Relaxed structures from a DFT study of Hf on Al's site in Al2O3 (R-3c)

They can include metastable forms and reference structures, such as a clean host or a free molecule. Learned potentials proposed many of the starting structures, and made any amorphous part.

A periodic cell (Al75HfO114, net moment 1 μB), relaxed in DD-r2SCAN (32.2% exact exchange):
190
Lattice="4.7188 10.8976 -4.2966 7.0782 -9.5354 -4.2966 -11.797 -1.3622 -4.2966" pbc="T T T"
O -0.726 -1.473 -11.811
O 1.633 0.114 -11.827
O -0.914 1.364 -11.818
Al 0 0.001 -10.982
Al 0.009 -2.722 -10.5
Al -2.357 1.362 -10.503
Al 2.359 1.362 -10.522
O -1.631 -5.329 -9.664
O -3.8 -4.081 -9.662
O 0.915 -4.087 -9.664
O -1.629 -2.831 -9.669
O 3.08 -2.834 -9.671
O -3.985 -1.252 -9.677
O 0.727 -1.25 -9.669
O 5.44 -1.248 -9.672
O -1.442 -0.001 -9.672
O 3.272 0.002 -9.675
O -3.987 1.253 -9.666
O 0.725 1.251 -9.675
O 5.437 1.255 -9.669
O -1.636 2.835 -9.671
O 3.08 2.833 -9.675
O -3.802 4.08 -9.664
O 0.913 4.081 -9.669
O -1.639 5.337 -9.664
Al -4.725 -5.437 -8.82
Al 0.004 -5.447 -8.826
Al -2.353 -1.361 -8.835
Al 2.363 -1.36 -8.837
Al 7.073 -1.357 -8.835
Al -4.711 2.721 -8.827
Al 0 2.719 -8.837
Al 4.714 2.727 -8.837
Al -2.36 6.805 -8.826
Al -2.356 -4.09 -8.355
Al 2.356 -4.084 -8.355
Al -4.705 -0.001 -8.355
Al 0.004 0.001 -8.356
Al 4.715 0.003 -8.356
Al 9.438 0.005 -8.355
Al -2.356 4.087 -8.355
Al 2.358 4.082 -8.356
Al -4.717 -8.167 -8.342
Al -4.726 8.171 -8.342
O -0.916 -9.54 -7.53
O -3.078 -8.283 -7.53
O -5.446 -6.703 -7.508
O -0.721 -6.702 -7.522
O -3.273 -5.447 -7.514
O 1.446 -5.448 -7.519
O -5.446 -4.207 -7.515
O -0.72 -4.2 -7.521
O 3.985 -4.191 -7.515
O -3.068 -2.622 -7.519
O 1.634 -2.617 -7.522
O 6.356 -2.608 -7.523
O -5.57 -1.408 -7.534
O -0.911 -1.362 -7.522
O 3.81 -1.378 -7.54
O 8.523 -1.346 -7.519
O -3.078 -0.114 -7.523
O 1.643 -0.113 -7.522
O 6.353 -0.108 -7.522
O -5.408 1.484 -7.512
O -0.739 1.475 -7.54
O 3.994 1.48 -7.522
O 8.715 1.476 -7.521
O -3.263 2.731 -7.515
O 1.439 2.72 -7.522
O 6.167 2.724 -7.522
O -5.436 3.978 -7.515
O -0.725 3.979 -7.522
O 4.006 3.989 -7.54
O 8.713 3.976 -7.519
O -7.791 5.56 -7.515
O -3.083 5.558 -7.519
O 1.635 5.556 -7.522
O -5.63 6.808 -7.508
O -0.918 6.81 -7.521
O -3.085 8.062 -7.522
Al -7.079 -6.815 -6.679
Al -2.359 -6.812 -6.685
Al 2.355 -6.809 -6.679
Al -4.698 -2.748 -6.682
Al -0.003 -2.729 -6.685
Al 4.723 -2.724 -6.687
Al 9.447 -2.694 -6.682
Al -2.362 1.358 -6.687
Al 2.359 1.362 -6.672
Al 7.082 1.362 -6.685
Al -4.716 5.451 -6.679
Al -0.003 5.453 -6.685
Al 4.716 5.453 -6.687
Al -2.361 9.535 -6.685
Al -7.023 1.397 -6.649
Al 2.351 -9.528 -6.203
Al -4.722 -5.459 -6.203
Al -0.002 -5.452 -6.206
Al 4.698 -5.434 -6.204
Al -7.034 -1.366 -6.197
Al -2.368 -1.374 -6.215
Al 2.365 -1.381 -6.223
Al 7.092 -1.364 -6.215
Al -4.696 2.735 -6.204
Al -0.02 2.728 -6.223
Al 4.731 2.739 -6.223
Al -9.457 2.764 -6.197
Al -2.361 6.813 -6.206
Al 2.353 6.824 -6.215
Al 7.075 6.785 -6.204
O 3.081 -8.061 -5.367
O 0.913 -6.813 -5.375
O 5.616 -6.8 -5.367
O -1.64 -5.562 -5.376
O 3.074 -5.559 -5.367
O -8.717 -3.996 -5.367
O -3.997 -3.985 -5.372
O 0.719 -3.985 -5.369
O 5.436 -3.977 -5.366
O -6.159 -2.735 -5.368
O -1.452 -2.735 -5.38
O 3.272 -2.733 -5.369
O -8.705 -1.489 -5.385
O -3.994 -1.48 -5.365
O 0.714 -1.492 -5.384
O 5.465 -1.496 -5.378
O -1.669 0.101 -5.378
O 3.166 0.052 -5.425
O 0.821 1.318 -5.425
O -8.515 1.379 -5.385
O -3.804 1.366 -5.366
O 5.653 1.364 -5.384
O -6.339 2.622 -5.367
O -1.644 2.618 -5.369
O 3.09 2.716 -5.425
O -3.992 4.203 -5.367
O 0.71 4.214 -5.384
O 5.449 4.201 -5.369
O -1.452 5.456 -5.369
O 3.281 5.481 -5.378
O 0.716 6.711 -5.38
O 5.444 6.697 -5.366
O 3.074 8.285 -5.365
O 0.906 9.54 -5.372
O 7.786 -5.542 -5.34
O -6.334 0.114 -5.34
Al -0.067 -0.053 -4.554
Al -9.438 0 -4.58
Al 4.797 -0.032 -4.554
Al 2.347 4.17 -4.554
Al 4.714 -8.17 -4.529
Al -2.363 -4.094 -4.538
Al 2.352 -4.092 -4.53
Al -4.706 -0.001 -4.523
Al -2.361 4.095 -4.53
Al 4.711 8.162 -4.523
Al 2.358 -6.815 -4.059
Al -4.724 -2.727 -4.059
Al -0.009 -2.736 -4.058
Al 4.712 -2.734 -4.059
Al -2.365 1.372 -4.059
Al 4.73 5.448 -4.059
Al -0.007 5.461 -4.058
Al -7.074 1.357 -4.046
Hf 2.359 1.362 -3.902
O 1.636 -5.351 -3.219
O -0.92 -4.089 -3.226
O 3.803 -4.093 -3.218
O 1.629 -2.87 -3.215
O -3.097 -2.843 -3.222
O -5.44 -1.254 -3.218
O -0.794 -1.284 -3.237
O 3.994 -1.246 -3.226
O 1.317 -0.214 -3.206
O -3.28 0.008 -3.219
O -0.717 1.25 -3.226
O 4.245 1.248 -3.206
O -5.442 1.256 -3.211
O -3.087 2.838 -3.218
O 1.515 3.052 -3.206
O -0.942 4.11 -3.215
O 3.8 4.082 -3.226
O 1.644 5.416 -3.237
Al -2.391 -1.369 -2.386
Al 2.362 -1.429 -2.352
Al -0.059 2.755 -2.352
Al -0.026 -0.037 -1.9
O -1.649 -0.111 -1.071
O 0.703 1.472 -1.089
O 0.905 -1.383 -1.043

A periodic cell (Al75HfO114, charge -1), relaxed in DD-r2SCAN (32.2% exact exchange):
190
Lattice="4.7188 10.8976 -4.2966 7.0782 -9.5354 -4.2966 -11.797 -1.3622 -4.2966" pbc="T T T"
O -0.733 -1.477 -11.808
O 1.6 0.054 -11.751
O -0.936 1.363 -11.802
Al 0.004 0 -10.968
Al 2.359 1.362 -10.672
Al 0.013 -2.719 -10.496
Al -2.354 1.36 -10.503
O -1.626 -5.309 -9.668
O -3.802 -4.082 -9.661
O 0.918 -4.089 -9.665
O -1.632 -2.827 -9.669
O 3.079 -2.832 -9.669
O -3.981 -1.255 -9.674
O 5.446 -1.254 -9.666
O -1.451 -0.003 -9.666
O 3.28 0.002 -9.663
O 0.721 1.244 -9.663
O -3.984 1.252 -9.665
O -1.634 2.835 -9.669
O 3.076 2.84 -9.663
O -3.8 4.07 -9.666
O -1.641 5.336 -9.665
O 0.709 -1.27 -9.633
O 5.463 1.249 -9.633
O 0.904 4.107 -9.633
Al -4.722 -5.452 -8.816
Al 0.012 -5.458 -8.825
Al -2.349 -1.36 -8.832
Al 7.07 -1.354 -8.832
Al 2.364 -1.343 -8.844
Al -4.709 2.718 -8.827
Al 0.013 2.71 -8.844
Al 4.699 2.719 -8.844
Al -2.374 6.804 -8.825
Al -2.352 -4.092 -8.355
Al 2.355 -4.077 -8.358
Al -4.702 -0.005 -8.359
Al 0.012 0.006 -8.358
Al 4.707 0.007 -8.358
Al 9.438 0.009 -8.355
Al -2.349 4.085 -8.358
Al 2.358 4.073 -8.358
Al -4.668 -8.195 -8.298
Al -4.727 8.228 -8.298
O -0.848 -9.539 -7.454
O -3.113 -8.224 -7.454
O -5.445 -6.703 -7.511
O -0.711 -6.683 -7.506
O -3.273 -5.438 -7.511
O 1.452 -5.442 -7.517
O -5.446 -4.209 -7.516
O -0.718 -4.193 -7.523
O 3.982 -4.186 -7.514
O -3.064 -2.623 -7.518
O 1.638 -2.618 -7.517
O 6.357 -2.61 -7.52
O -5.556 -1.421 -7.536
O -0.916 -1.358 -7.516
O 3.811 -1.375 -7.53
O 8.521 -1.342 -7.518
O -3.08 -0.114 -7.52
O 1.643 -0.114 -7.507
O 6.352 -0.114 -7.516
O -5.395 1.487 -7.516
O -0.738 1.473 -7.53
O 3.995 1.48 -7.507
O 8.708 1.475 -7.523
O -3.258 2.731 -7.514
O 1.439 2.72 -7.507
O 6.166 2.728 -7.517
O -5.432 3.981 -7.521
O -0.727 3.976 -7.517
O 4.003 3.989 -7.53
O 8.705 3.978 -7.517
O -3.08 5.55 -7.517
O -7.789 5.561 -7.516
O 1.641 5.558 -7.516
O -5.63 6.809 -7.511
O -0.914 6.804 -7.523
O -3.073 8.043 -7.506
Al -7.075 -6.819 -6.684
Al -2.362 -6.815 -6.671
Al 2.35 -6.811 -6.684
Al -4.685 -2.761 -6.681
Al -0.002 -2.728 -6.69
Al 4.723 -2.722 -6.688
Al 9.451 -2.677 -6.681
Al -2.36 1.357 -6.688
Al 2.359 1.362 -6.654
Al 7.081 1.362 -6.69
Al -4.715 5.456 -6.684
Al -0.003 5.452 -6.69
Al 4.713 5.451 -6.688
Al -2.362 9.539 -6.671
Al -6.999 1.418 -6.643
Al 2.348 -9.526 -6.199
Al -4.722 -5.463 -6.199
Al -0.005 -5.453 -6.206
Al 4.685 -5.427 -6.203
Al -6.994 -1.388 -6.222
Al -2.368 -1.374 -6.214
Al 2.363 -1.377 -6.223
Al 7.092 -1.364 -6.214
Al -4.684 2.742 -6.203
Al -0.015 2.728 -6.223
Al 4.729 2.735 -6.223
Al -9.458 2.81 -6.222
Al -2.361 6.817 -6.206
Al 2.353 6.824 -6.214
Al 7.075 6.771 -6.203
Al -9.438 0 -5.45
O 3.081 -8.058 -5.368
O 0.912 -6.815 -5.372
O 5.59 -6.782 -5.373
O -1.638 -5.554 -5.37
O 3.065 -5.556 -5.37
O 7.794 -5.55 -5.354
O -8.72 -4.027 -5.373
O -3.992 -3.985 -5.373
O 0.716 -3.988 -5.368
O 5.437 -3.974 -5.367
O -6.145 -2.749 -5.371
O -1.456 -2.736 -5.377
O 3.271 -2.732 -5.366
O -3.994 -1.478 -5.364
O 0.704 -1.502 -5.396
O 5.463 -1.494 -5.38
O -6.345 0.111 -5.354
O -1.667 0.102 -5.38
O 3.149 0.06 -5.407
O 0.836 1.329 -5.407
O -3.801 1.364 -5.367
O 5.666 1.361 -5.396
O -6.309 2.635 -5.373
O -1.643 2.619 -5.366
O 3.091 2.697 -5.407
O -3.985 4.209 -5.37
O 0.706 4.227 -5.396
O 5.448 4.199 -5.366
O -1.453 5.46 -5.368
O 3.28 5.479 -5.38
O 0.717 6.715 -5.377
O 5.441 6.696 -5.367
O 3.076 8.284 -5.364
O 0.903 9.536 -5.373
O -8.627 -1.592 -5.341
O -8.465 1.498 -5.341
Al -0.058 -0.051 -4.574
Al 4.792 -0.025 -4.574
Al 2.343 4.162 -4.574
Al 4.719 -8.158 -4.528
Al -2.363 -4.098 -4.535
Al 2.349 -4.093 -4.53
Al -4.72 0.003 -4.519
Al -2.36 4.098 -4.53
Al 4.722 8.172 -4.519
Al 2.352 -6.82 -4.061
Al -4.728 -2.729 -4.058
Al -0.013 -2.737 -4.063
Al 4.715 -2.737 -4.061
Al -2.369 1.371 -4.061
Al -0.005 5.465 -4.063
Al 4.73 5.452 -4.061
Al -7.123 1.328 -4.002
Hf 2.359 1.362 -3.807
O 1.304 -0.264 -3.258
O 4.294 1.261 -3.257
O 1.478 3.089 -3.258
O 1.634 -5.356 -3.217
O -0.919 -4.087 -3.224
O 3.804 -4.098 -3.225
O 1.625 -2.883 -3.219
O -3.1 -2.847 -3.221
O -5.433 -1.258 -3.215
O -0.812 -1.29 -3.239
O 3.999 -1.246 -3.233
O -3.282 0.01 -3.22
O -0.72 1.246 -3.233
O -5.442 1.255 -3.215
O -3.092 2.841 -3.225
O -0.951 4.12 -3.219
O 3.798 4.086 -3.233
O 1.648 5.434 -3.239
Al -2.408 -1.374 -2.385
Al 2.367 -1.459 -2.347
Al -0.088 2.765 -2.347
Al -0.065 -0.061 -1.925
O 0.908 -1.372 -1.057
O -1.668 -0.116 -1.074
O 0.575 1.456 -1.044

A periodic cell (Al75HfO114, charge +1), relaxed in r2SCAN:
190
Lattice="4.7594 10.9914 -4.332 7.1392 -9.6175 -4.332 -11.8986 -1.3739 -4.332" pbc="T T T"
O -0.731 -1.487 -11.912
O 1.65 0.113 -11.918
O -0.918 1.374 -11.919
Al -0.003 -0.002 -11.074
Al 0.006 -2.748 -10.584
Al -2.381 1.373 -10.586
Al 2.379 1.373 -10.586
O -4.028 -1.264 -9.753
O 0.73 -1.261 -9.75
O 5.487 -1.262 -9.751
O -1.457 -0.001 -9.751
O 3.301 0 -9.751
O 0.729 1.262 -9.751
O 5.485 1.263 -9.75
O 3.107 2.858 -9.751
O 0.922 4.119 -9.75
O -1.644 -5.376 -9.743
O -3.833 -4.122 -9.747
O 0.924 -4.122 -9.743
O -1.647 -2.858 -9.75
O 3.109 -2.859 -9.749
O -4.029 1.261 -9.745
O -1.652 2.858 -9.749
O -3.836 4.115 -9.742
O -1.652 5.381 -9.743
Al -4.766 -5.486 -8.897
Al 0.005 -5.489 -8.897
Al -2.378 -1.375 -8.913
Al 2.381 -1.377 -8.918
Al 7.138 -1.372 -8.913
Al -4.755 2.745 -8.902
Al -0.004 2.746 -8.918
Al 4.759 2.751 -8.918
Al -2.377 6.861 -8.897
Al -4.761 -8.235 -8.403
Al -2.379 -4.124 -8.422
Al 2.377 -4.121 -8.421
Al -4.745 0.004 -8.422
Al -0.006 -0.002 -8.429
Al 4.763 -0.004 -8.429
Al 9.519 0.002 -8.422
Al -2.378 4.122 -8.421
Al 2.38 4.127 -8.429
Al -4.768 8.238 -8.403
O -0.925 -9.619 -7.586
O -3.107 -8.357 -7.586
O -5.493 -6.758 -7.572
O -0.731 -6.763 -7.587
O -3.303 -5.495 -7.58
O 1.457 -5.496 -7.579
O -5.494 -4.238 -7.58
O -0.729 -4.237 -7.581
O 4.022 -4.229 -7.577
O -3.103 -2.641 -7.584
O 1.647 -2.637 -7.582
O 6.41 -2.633 -7.586
O -5.647 -1.4 -7.59
O -0.922 -1.374 -7.583
O 3.839 -1.381 -7.591
O 8.597 -1.366 -7.584
O -3.107 -0.114 -7.586
O 1.652 -0.117 -7.59
O 6.409 -0.111 -7.583
O -5.467 1.493 -7.574
O -0.737 1.486 -7.591
O 4.033 1.489 -7.59
O 8.792 1.487 -7.581
O 1.452 2.748 -7.59
O 6.218 2.745 -7.582
O -3.294 2.752 -7.577
O -5.485 4.009 -7.575
O -0.728 4.013 -7.582
O 4.035 4.015 -7.591
O 8.789 4.009 -7.579
O -7.863 5.604 -7.58
O -3.109 5.607 -7.579
O 1.65 5.606 -7.583
O -5.68 6.865 -7.572
O -0.925 6.87 -7.581
O -3.112 8.135 -7.587
Al 2.379 1.373 -6.808
Al -7.14 -6.874 -6.735
Al -2.381 -6.867 -6.742
Al 2.376 -6.868 -6.735
Al -4.744 -2.767 -6.74
Al -0.007 -2.752 -6.743
Al 4.763 -2.75 -6.746
Al 9.526 -2.725 -6.74
Al -7.083 1.425 -6.696
Al -2.384 1.37 -6.746
Al 7.145 1.37 -6.743
Al -4.757 5.497 -6.735
Al -0.001 5.502 -6.743
Al 4.758 5.5 -6.746
Al -2.378 9.616 -6.742
Al 2.375 -9.613 -6.252
Al -4.763 -5.502 -6.252
Al 0 -5.496 -6.254
Al 4.737 -5.481 -6.252
Al -2.392 -1.385 -6.269
Al 2.38 -1.396 -6.278
Al 7.154 -1.379 -6.269
Al -4.736 2.759 -6.252
Al -0.02 2.757 -6.278
Al 4.777 2.759 -6.278
Al 7.137 6.842 -6.252
Al -2.38 6.869 -6.254
Al 2.375 6.885 -6.269
Al -7.095 -1.384 -6.231
Al -9.534 2.791 -6.232
O 3.167 0.09 -5.46
O 0.874 1.333 -5.46
O 3.097 2.697 -5.46
O 3.106 -8.131 -5.411
O 0.92 -6.869 -5.417
O 5.669 -6.866 -5.41
O -1.652 -5.608 -5.419
O 3.101 -5.606 -5.41
O 7.855 -5.598 -5.393
O -8.788 -4.023 -5.41
O -4.032 -4.015 -5.418
O 0.727 -4.012 -5.413
O 5.482 -4.012 -5.411
O -6.214 -2.759 -5.411
O -1.461 -2.75 -5.421
O 3.3 -2.748 -5.411
O -8.789 -1.476 -5.444
O -4.033 -1.49 -5.415
O 0.727 -1.49 -5.417
O 5.508 -1.509 -5.426
O -6.396 0.117 -5.393
O -1.681 0.105 -5.426
O -8.607 1.37 -5.444
O -3.837 1.379 -5.411
O 5.684 1.375 -5.417
O -6.401 2.644 -5.41
O -1.651 2.636 -5.411
O -4.026 4.238 -5.41
O 0.725 4.235 -5.417
O 5.488 4.232 -5.411
O -1.459 5.497 -5.413
O 3.311 5.524 -5.426
O 0.728 6.761 -5.421
O 5.492 6.754 -5.411
O 3.105 8.358 -5.415
O 0.918 9.62 -5.418
Al 4.75 -8.243 -4.565
Al -2.382 -4.124 -4.581
Al 2.374 -4.126 -4.57
Al -0.083 -0.053 -4.597
Al -9.52 0 -4.563
Al -4.748 -0.001 -4.565
Al 4.845 -0.045 -4.597
Al -2.381 4.127 -4.57
Al 2.375 4.219 -4.597
Al 4.753 8.233 -4.565
Al 2.379 -6.873 -4.089
Al -0.005 -2.763 -4.09
Al 4.754 -2.763 -4.09
Al -4.762 -2.749 -4.09
Al -7.132 1.369 -4.071
Al -2.39 1.385 -4.09
Al -0.012 5.506 -4.09
Al 4.774 5.498 -4.09
Hf 2.379 1.373 -3.969
O -0.926 -4.123 -3.254
O -3.116 -2.863 -3.252
O -0.769 -1.28 -3.258
O 4.028 -1.249 -3.258
O -0.716 1.256 -3.258
O 3.825 4.113 -3.258
O 1.655 5.427 -3.258
O 1.65 -5.394 -3.245
O 3.834 -4.126 -3.243
O 1.646 -2.883 -3.242
O -5.487 -1.263 -3.248
O 1.383 -0.151 -3.214
O -3.303 0.006 -3.248
O -5.486 1.265 -3.24
O 4.197 1.273 -3.214
O -3.111 2.863 -3.243
O 1.557 2.998 -3.214
O -0.94 4.136 -3.242
Al -2.404 -1.379 -2.408
Al 2.395 -1.449 -2.364
Al -0.073 2.771 -2.364
Al -0.031 -0.035 -1.9
O 0.92 -1.39 -1.061
O -1.662 -0.11 -1.079
O 0.736 1.479 -1.112

A periodic cell (Al75HfO114, net moment 1 μB), relaxed in r2SCAN:
190
Lattice="4.7594 10.9914 -4.332 7.1392 -9.6175 -4.332 -11.8986 -1.3739 -4.332" pbc="T T T"
O -0.731 -1.486 -11.909
O 1.647 0.115 -11.926
O -0.924 1.376 -11.914
Al 0 0.001 -11.074
Al 0.01 -2.745 -10.584
Al -2.377 1.373 -10.587
Al 2.379 1.374 -10.611
O 3.107 -2.858 -9.75
O -4.019 -1.263 -9.756
O 5.486 -1.259 -9.752
O -1.454 -0.001 -9.752
O 3.3 0.003 -9.755
O 0.732 1.262 -9.755
O -1.65 2.859 -9.75
O 3.106 2.857 -9.755
O -1.645 -5.373 -9.744
O -3.833 -4.116 -9.742
O 0.924 -4.122 -9.743
O -1.644 -2.855 -9.749
O 0.733 -1.26 -9.748
O -4.022 1.264 -9.745
O 5.483 1.265 -9.748
O -3.835 4.114 -9.744
O 0.921 4.116 -9.748
O -1.652 5.382 -9.743
Al -4.765 -5.485 -8.896
Al 0.005 -5.493 -8.901
Al -2.373 -1.373 -8.91
Al 2.384 -1.37 -8.911
Al 7.134 -1.368 -8.91
Al -4.752 2.744 -8.902
Al 0 2.741 -8.911
Al 4.753 2.75 -8.911
Al -2.381 6.864 -8.901
Al -4.758 -8.238 -8.408
Al -2.376 -4.126 -8.422
Al 2.377 -4.119 -8.422
Al -4.746 -0.002 -8.422
Al 0.005 0.001 -8.423
Al 4.755 0.004 -8.423
Al 9.519 0.005 -8.422
Al -2.376 4.122 -8.422
Al 2.378 4.116 -8.423
Al -4.766 8.242 -8.408
O -0.924 -9.622 -7.594
O -3.104 -8.354 -7.594
O -5.492 -6.76 -7.571
O -0.727 -6.759 -7.582
O -3.301 -5.494 -7.577
O 1.458 -5.495 -7.58
O -5.493 -4.243 -7.578
O -0.726 -4.236 -7.583
O 4.019 -4.227 -7.577
O -3.095 -2.644 -7.581
O 1.649 -2.639 -7.584
O 6.411 -2.631 -7.585
O -5.62 -1.419 -7.595
O -0.92 -1.373 -7.584
O 3.843 -1.388 -7.6
O 8.596 -1.358 -7.581
O -3.105 -0.115 -7.585
O 1.657 -0.114 -7.58
O 6.408 -0.11 -7.584
O -5.456 1.497 -7.575
O -0.744 1.487 -7.6
O 4.028 1.492 -7.58
O 8.79 1.489 -7.583
O 1.452 2.743 -7.58
O 6.219 2.748 -7.584
O -3.291 2.754 -7.577
O -5.483 4.012 -7.577
O -0.731 4.013 -7.584
O 4.039 4.022 -7.6
O 8.788 4.011 -7.58
O -7.858 5.608 -7.578
O -3.109 5.605 -7.58
O 1.649 5.604 -7.584
O -5.678 6.867 -7.57
O -0.926 6.868 -7.583
O -3.111 8.13 -7.582
Al -7.14 -6.874 -6.737
Al -2.379 -6.871 -6.742
Al 2.375 -6.868 -6.737
Al -4.738 -2.772 -6.74
Al -0.003 -2.752 -6.742
Al 4.764 -2.747 -6.744
Al 9.528 -2.717 -6.74
Al -7.083 1.411 -6.705
Al -2.382 1.369 -6.744
Al 2.379 1.374 -6.719
Al 7.143 1.373 -6.743
Al -4.756 5.498 -6.737
Al -0.003 5.5 -6.742
Al 4.756 5.499 -6.744
Al -2.382 9.617 -6.742
Al 2.371 -9.611 -6.252
Al -4.762 -5.506 -6.252
Al -0.002 -5.498 -6.255
Al 4.737 -5.48 -6.254
Al -2.389 -1.386 -6.265
Al 2.384 -1.392 -6.271
Al 7.153 -1.376 -6.265
Al -4.736 2.758 -6.254
Al -0.019 2.752 -6.271
Al 4.772 2.761 -6.271
Al 7.136 6.843 -6.254
Al -2.382 6.872 -6.255
Al 2.373 6.883 -6.265
Al -7.095 -1.38 -6.247
Al -9.537 2.789 -6.247
O 3.187 0.053 -5.462
O 0.832 1.334 -5.462
O 3.119 2.734 -5.462
O 3.107 -8.13 -5.411
O 0.921 -6.871 -5.418
O 5.663 -6.858 -5.411
O -1.654 -5.611 -5.42
O 3.1 -5.607 -5.412
O 7.854 -5.591 -5.387
O -8.792 -4.032 -5.411
O -4.031 -4.019 -5.417
O 0.725 -4.019 -5.413
O 5.483 -4.011 -5.411
O -6.211 -2.759 -5.412
O -1.465 -2.758 -5.424
O 3.301 -2.757 -5.413
O -8.775 -1.509 -5.426
O -4.029 -1.493 -5.41
O 0.719 -1.505 -5.429
O 5.511 -1.508 -5.423
O -6.39 0.115 -5.387
O -1.683 0.102 -5.423
O -8.585 1.398 -5.426
O -3.836 1.378 -5.411
O 5.703 1.375 -5.429
O -6.392 2.646 -5.411
O -1.659 2.641 -5.413
O -4.026 4.24 -5.412
O 5.495 4.237 -5.413
O 0.716 4.251 -5.429
O -1.464 5.503 -5.413
O 3.309 5.527 -5.423
O 0.723 6.769 -5.424
O 5.49 6.754 -5.411
O 3.101 8.357 -5.41
O 0.914 9.622 -5.417
Al 4.754 -8.24 -4.569
Al -2.383 -4.129 -4.578
Al 2.372 -4.127 -4.57
Al -0.066 -0.051 -4.597
Al -9.519 0 -4.634
Al -4.748 -0.001 -4.564
Al 4.835 -0.032 -4.596
Al -2.381 4.13 -4.57
Al 2.368 4.203 -4.596
Al 4.752 8.233 -4.564
Al 2.378 -6.874 -4.09
Al -4.765 -2.75 -4.09
Al -0.009 -2.759 -4.09
Al 4.753 -2.758 -4.09
Al -7.136 1.369 -4.076
Al -2.386 1.384 -4.09
Al -0.006 5.509 -4.09
Al 4.77 5.495 -4.09
Hf 2.379 1.374 -3.915
O -0.928 -4.124 -3.253
O -0.799 -1.294 -3.263
O 4.029 -1.257 -3.252
O -0.724 1.26 -3.252
O 3.832 4.118 -3.252
O 1.658 5.46 -3.263
O 1.65 -5.397 -3.245
O 3.836 -4.128 -3.245
O -3.123 -2.868 -3.249
O 1.644 -2.894 -3.243
O -5.488 -1.264 -3.245
O 1.332 -0.213 -3.238
O -3.309 0.008 -3.246
O -5.489 1.266 -3.238
O 4.277 1.26 -3.238
O -3.114 2.863 -3.245
O 1.529 3.074 -3.238
O -0.949 4.144 -3.243
Al -2.412 -1.381 -2.408
Al 2.383 -1.442 -2.373
Al -0.061 2.778 -2.373
Al -0.028 -0.036 -1.915
O 0.914 -1.394 -1.055
O -1.664 -0.112 -1.08
O 0.701 1.484 -1.094
